Relaxed point defects in Ga3AsTe2Se (Cm)

Each is one defect in a periodic cell, named by the atoms that it adds and removes. Nearby atoms may have rearranged, and its site needn't be the most stable one. Unless it was free, the lattice is the bulk crystal's, which may come from another functional.

Ge in place of one As atom (As7Ga24GeSe8Te16, charge +1), relaxed in r2SCAN+rVV10:
56
Lattice="1.0941 8.1309 -6.988 1.0941 -8.1309 -6.988 -13.3613 0 0.0498" pbc="T T T"
Ga -11.168 0.045 -13.868
Se -8.912 0.437 -13.299
Te -6.026 -2.031 -11.766
Te 0.62 0.015 -11.767
Te -6.003 2.083 -11.733
Te -9.308 -2.023 -10.369
Ga -5.293 -4.068 -10.272
Ga 1.426 -2.034 -10.334
Ga 1.446 1.997 -10.259
Te -2.684 -4.085 -10.157
Ga -5.301 0.009 -10.235
Ga -5.192 4.05 -10.192
Te -2.67 0.023 -10.145
Te -9.325 2.016 -10.039
Te -2.571 4.058 -10.027
Ga -8.746 -3.918 -8.636
Ga -8.703 -0.136 -8.603
Ga -2.381 -2.028 -8.516
Ga -2.242 -6.057 -8.435
Ga -2.231 1.978 -8.4
Ga -2.17 6.096 -8.361
As 0.093 -2.043 -8.267
Ga -8.81 3.993 -8.322
As 0.252 -6.078 -8.126
As -6.37 -4.038 -8.083
Ge -6.358 -0.011 -8.066
As 0.265 1.996 -8.121
As -6.357 4.046 -8.051
As 0.327 6.093 -8.047
Ga 0.898 -3.969 -7.025
Ga 0.903 -0.117 -7.024
Ga -5.589 -6.088 -6.93
Ga -5.559 -1.979 -6.926
Ga -5.57 1.982 -6.935
Ga -12.26 4.013 -6.881
Ga -5.575 6.095 -6.934
Se -10.067 -3.282 -6.568
Se -10.085 -0.815 -6.566
Se -3.312 -6.058 -6.357
Se -3.271 -2.109 -6.369
Se -3.288 2.039 -6.322
Se -10.002 3.644 -6.314
Se -3.309 6.131 -6.32
Te -0.478 4.048 -4.778
Te -0.393 -4.051 -4.707
Te -7.024 -2.05 -4.669
Te -0.396 -0.021 -4.708
Te -7.101 1.987 -4.724
Ga 0.342 2.072 -3.273
Ga 0.382 -2.032 -3.203
Ga -6.289 0.005 -3.226
Te -3.671 -0.015 -3.061
Te -10.415 2.049 -3.049
Te -10.391 -2.033 -2.888
Ga -9.916 0.066 -1.33
As -7.463 0.01 -1.087

Ge in place of one As atom (As15Ga48GeSe16Te32, charge -1), relaxed in r2SCAN+rVV10:
112
Lattice="14.4554 0 -7.0378 0 16.2618 0 12.2672 8.1309 6.9382" pbc="T T T"
Ga 14.462 4.072 -7.019
Ga 14.462 8.132 -7.023
Ga 14.463 12.192 -7.02
Ga 14.46 16.262 -7.021
Te 12.928 4.048 -4.822
Te 12.93 8.114 -4.823
Te 12.927 12.18 -4.825
Te 12.936 16.245 -4.821
Ga 20.39 8.118 -3.356
Ga 7.024 4.059 -3.305
Ga 13.716 6.083 -3.336
Ga 7.021 8.114 -3.32
Ga 13.715 10.151 -3.337
Ga 7.021 12.164 -3.307
Ga 20.376 12.195 -3.344
Ga 13.718 14.208 -3.33
Ga 7.024 16.244 -3.305
Ga 20.363 16.249 -3.309
Ga 13.717 18.285 -3.329
Ga 20.374 20.303 -3.348
Te 9.636 4.065 -3.161
Te 16.322 6.096 -3.179
Te 9.638 8.128 -3.171
Te 16.321 10.167 -3.175
Te 9.634 12.191 -3.16
Te 16.306 14.242 -3.157
Te 9.636 16.259 -3.157
Te 16.306 18.279 -3.16
Ga 3.389 4.074 -1.468
Ga 10.068 6.103 -1.501
Ga 3.394 8.13 -1.476
Ga 16.75 8.13 -1.518
Ga 10.068 10.155 -1.501
Ga 23.426 10.171 -1.542
Ga 3.388 12.184 -1.465
Ga 16.764 12.211 -1.512
Ga 10.061 14.219 -1.495
Ga 23.424 14.248 -1.528
Ga 3.388 16.259 -1.463
Ga 16.801 16.262 -1.455
Ga 10.062 18.3 -1.496
Ga 23.425 18.272 -1.526
Ga 16.764 20.312 -1.516
Ga 23.425 22.347 -1.542
As 5.857 4.065 -1.164
As 12.537 6.097 -1.192
As 5.863 8.131 -1.165
As 19.216 8.13 -1.213
As 12.538 10.164 -1.192
As 5.857 12.197 -1.164
As 19.229 12.202 -1.188
As 12.525 14.228 -1.194
As 5.857 16.261 -1.16
Ge 19.215 16.259 -1.192
As 12.525 18.294 -1.194
As 19.228 20.32 -1.192
Ga 20.044 10.166 -0.069
Ga 20.073 14.287 -0.081
Ga 20.076 18.236 -0.084
Ga 20.043 22.357 -0.07
Ga 6.684 6.099 -0.006
Ga 13.368 8.132 -0.034
Ga 6.684 10.166 -0.005
Ga 13.367 12.201 -0.036
Ga 6.681 14.223 0.001
Ga 13.345 16.262 -0.026
Ga 6.681 18.302 0
Ga 13.368 20.324 -0.036
Se 22.323 10.172 0.527
Se 22.356 14.197 0.549
Se 22.322 22.415 0.527
Se 2.285 4.091 0.603
Se 8.968 6.129 0.573
Se 2.288 8.165 0.595
Se 15.646 8.163 0.555
Se 8.967 10.198 0.573
Se 2.285 12.241 0.606
Se 15.643 12.223 0.555
Se 8.964 14.264 0.577
Se 2.282 16.295 0.607
Se 15.599 16.293 0.572
Se 8.964 18.326 0.577
Se 22.355 18.392 0.55
Se 15.644 20.365 0.552
Te 18.52 10.143 2.142
Te 18.536 14.197 2.142
Te 18.537 18.284 2.139
Te 18.519 22.34 2.142
Te 5.157 6.084 2.192
Te 11.835 8.116 2.166
Te 5.159 10.15 2.195
Te 11.836 12.179 2.165
Te 5.173 14.215 2.177
Te 11.816 16.244 2.168
Te 5.17 18.277 2.175
Te 11.837 20.312 2.164
Ga 12.619 10.151 3.657
Ga 12.618 14.22 3.654
Ga 12.619 18.276 3.652
Ga 12.619 22.345 3.657
Te 8.547 8.128 3.835
Te 15.23 10.163 3.806
Te 8.537 12.203 3.84
Te 15.228 14.228 3.792
Te 8.54 16.26 3.834
Te 15.228 18.292 3.793
Te 8.535 20.314 3.839
Te 15.229 22.355 3.806
As 11.442 10.166 5.799
As 11.445 14.229 5.795
As 11.447 18.294 5.794
As 11.441 22.357 5.798

Ge in place of one As atom (As15Ga48GeSe16Te32, atomic moments summing to 0.7 μB), relaxed in r2SCAN+rVV10:
112
Lattice="14.4554 0 -7.0378 0 16.2618 0 12.2672 8.1309 6.9382" pbc="T T T"
Ga 14.451 4.06 -7.022
Ga 14.459 8.125 -7.025
Ga 14.454 12.186 -7.021
Ga 14.449 16.253 -7.018
Te 12.929 4.051 -4.823
Te 12.936 8.115 -4.824
Te 12.925 12.179 -4.825
Te 12.924 16.245 -4.821
Ga 20.387 8.111 -3.362
Ga 20.374 12.188 -3.355
Ga 20.378 20.292 -3.356
Ga 7.02 4.052 -3.301
Ga 13.71 6.081 -3.334
Ga 7.016 8.109 -3.317
Ga 13.709 10.15 -3.335
Ga 7.015 12.164 -3.308
Ga 13.709 14.207 -3.333
Ga 7.021 16.238 -3.311
Ga 20.36 16.237 -3.312
Ga 13.709 18.277 -3.33
Te 9.629 4.063 -3.151
Te 16.317 6.088 -3.172
Te 9.63 8.13 -3.164
Te 16.315 10.165 -3.17
Te 9.627 12.195 -3.155
Te 16.303 14.24 -3.158
Te 9.629 16.259 -3.154
Te 16.306 18.279 -3.158
Ga 23.43 10.161 -1.557
Ga 23.43 22.345 -1.554
Ga 3.383 4.066 -1.463
Ga 10.064 6.1 -1.497
Ga 3.387 8.125 -1.472
Ga 16.739 8.121 -1.513
Ga 10.063 10.153 -1.497
Ga 3.381 12.182 -1.458
Ga 16.75 12.204 -1.508
Ga 10.06 14.215 -1.489
Ga 23.434 14.23 -1.548
Ga 3.385 16.25 -1.46
Ga 16.786 16.248 -1.45
Ga 10.06 18.288 -1.49
Ga 23.43 18.27 -1.533
Ga 16.755 20.305 -1.506
As 5.852 4.057 -1.164
As 12.532 6.093 -1.195
As 5.855 8.124 -1.168
As 19.211 8.119 -1.22
As 12.531 10.157 -1.196
As 5.853 12.19 -1.167
As 19.219 12.187 -1.203
As 12.524 14.22 -1.197
Ge 19.206 16.25 -1.198
As 5.854 16.252 -1.168
As 12.524 18.291 -1.195
As 19.227 20.306 -1.202
Ga 20.031 10.15 -0.065
Ga 20.045 14.254 -0.08
Ga 20.065 18.223 -0.078
Ga 20.033 22.343 -0.069
Ga 6.678 6.092 -0.009
Ga 13.359 8.125 -0.037
Ga 6.678 10.158 -0.01
Ga 13.355 12.191 -0.035
Ga 6.673 14.215 -0.001
Ga 13.331 16.253 -0.026
Ga 6.669 18.288 0.001
Ga 13.354 20.32 -0.033
Se 22.317 10.231 0.519
Se 22.34 14.244 0.537
Se 22.347 18.419 0.547
Se 22.317 22.443 0.519
Se 2.273 4.112 0.607
Se 8.959 6.157 0.575
Se 2.283 8.18 0.602
Se 15.634 8.186 0.559
Se 8.96 10.218 0.575
Se 15.631 12.247 0.56
Se 2.273 12.256 0.61
Se 8.955 14.292 0.58
Se 2.271 16.314 0.606
Se 15.587 16.324 0.577
Se 8.952 18.354 0.578
Se 15.63 20.392 0.558
Te 18.518 10.146 2.142
Te 18.529 14.197 2.14
Te 18.532 18.279 2.135
Te 18.515 22.337 2.137
Te 5.159 6.075 2.193
Te 11.841 8.111 2.165
Te 5.158 10.146 2.192
Te 11.835 12.178 2.167
Te 5.158 14.214 2.18
Te 11.81 16.242 2.17
Te 5.155 18.268 2.183
Te 11.831 20.307 2.167
Ga 12.615 18.271 3.649
Ga 12.616 10.146 3.653
Ga 12.615 14.215 3.651
Ga 12.616 22.338 3.653
Te 8.543 8.126 3.824
Te 15.222 10.159 3.814
Te 8.533 12.197 3.829
Te 15.223 14.224 3.802
Te 8.543 16.259 3.83
Te 15.224 18.293 3.804
Te 8.538 20.316 3.836
Te 15.223 22.354 3.811
As 11.44 10.155 5.793
As 11.446 14.222 5.793
As 11.446 18.286 5.792
As 11.441 22.351 5.793
